Relaxed surfaces of GaRuO4 (P21/c)

Miller indices refer to the conventional cell with roughly a = 5.5 Å, b = 4.6 Å, c = 5.5 Å, beta = 112.5°. A slab's termination, or an adsorbate's site, needn't be the most stable one. Unless it was free, the lattice is the bulk crystal's, which may come from another functional.

A (11-2) slab (20 Ga, 80 O and 20 Ru atoms, net moment 3.1 μB), relaxed in r2SCAN with the first 44 atoms held:
120
Lattice="10.0867 0 0 -0.6086 10.5679 0 0 0 26.048" pbc="T T F"
O 8.635 3.627 10.844
O 3.287 8.91 10.844
Ru 8.021 1.813 11.24
Ga 0.304 4.455 11.24
Ru 2.674 7.097 11.24
Ga 5.043 9.739 11.24
O 7.408 0 11.636
O 2.061 5.284 11.636
O 6.315 2.498 11.802
O 0.967 7.782 11.802
O 2.365 0.377 11.861
O 7.104 5.661 11.861
O 1.271 2.941 12.067
O 6.01 8.225 12.067
Ga 0.609 1.119 12.403
Ru 2.978 3.761 12.403
Ga 5.348 6.403 12.403
Ru 7.717 9.045 12.403
O 4.685 4.581 12.739
O 9.424 9.865 12.739
O 8.939 1.861 12.944
O 3.591 7.145 12.944
O 9.728 5.024 13.003
O 4.381 10.308 13.003
O 3.896 2.238 13.169
O 8.635 7.522 13.169
Ru 3.282 0.425 13.565
Ga 5.652 3.067 13.565
Ru 8.021 5.709 13.565
Ga 0.304 8.351 13.565
O 7.408 3.895 13.961
O 2.061 9.179 13.961
O 1.576 1.109 14.128
O 6.315 6.393 14.128
O 2.365 4.273 14.187
O 7.104 9.557 14.187
O 6.619 1.553 14.392
O 1.271 6.837 14.392
Ru 8.326 2.373 14.728
Ga 0.609 5.015 14.728
Ru 2.978 7.657 14.728
Ga 5.348 10.299 14.728
O -0.054 3.192 15.064
O 4.685 8.476 15.064
O 1.785 6.665 6.335
O 5.685 10.413 7.124
O 1.596 3.332 7.265
Ru 2.533 6.639 7.8
Ru 7.567 0.889 7.912
O 9.399 1.792 7.947
O 4.34 7.318 7.887
Ga -0.111 3.554 8.111
Ga 4.595 9.217 8.125
O 4.335 2.553 8.335
O 8.465 4.568 8.263
O 3.452 5.067 8.344
O 2.916 9.822 8.274
O 8.17 10.07 8.317
O 9.147 7.71 8.382
Ru 2.683 3.197 8.779
Ga 0.275 0.559 9.048
Ru 7.566 8.345 8.988
Ga 5.05 5.806 9.101
O 6.816 6.585 9.132
O 2.028 1.365 9.175
O 7.12 1.746 9.475
O 1.794 7.064 9.456
O 5.793 9.105 9.511
O 0.966 3.955 9.554
O 6.048 4.278 9.597
O 0.634 9.599 9.635
Ru 7.811 5.102 9.964
Ru 2.393 10.427 9.988
Ga 5.273 2.558 10.112
Ga 0.062 7.796 10.112
O 4.722 0.662 10.338
O 9.438 5.996 10.412
O 3.573 3.269 10.604
O 8.385 8.523 10.633
O 9.742 1.109 10.704
O 4.428 6.435 10.706
O 8.899 5.79 15.233
O 4.189 0.477 15.334
O 5.024 3.66 15.341
O -0.376 8.959 15.26
O 9.268 0.922 15.62
O 3.907 6.2 15.593
Ga 0.98 1.688 15.767
Ga 5.712 6.957 15.764
Ru 8.037 9.655 15.947
Ru 3.321 4.338 15.955
O 2.592 2.544 16.386
O 1.53 4.973 16.426
O 7.319 7.848 16.4
O 6.269 10.301 16.436
O 7.672 2.938 16.553
O 2.239 8.246 16.66
O 1.778 0.279 16.91
O 6.574 5.61 16.884
Ga 0.501 9.061 16.9
Ru 3.613 1.012 17.004
Ga 5.897 3.778 17.106
O 5.215 1.996 17.549
O -0.199 7.34 17.513
O 4.138 4.462 17.574
Ru 8.106 6.551 17.584
O 8.866 9.736 17.561
O 9.194 5.03 17.932
Ga 0.874 5.851 17.861
Ga 6.228 0.494 17.966
O 3.949 10.186 18.041
O 4.73 7.657 18.207
Ru 8.393 2.833 18.324
Ru 3.118 8.157 18.375
O 7.742 1.174 18.774
O 6.976 3.78 18.849
O 2.308 6.503 18.788
O -0.126 2.868 18.931
O 7.591 7.018 19.062
O 2.261 9.015 19.536
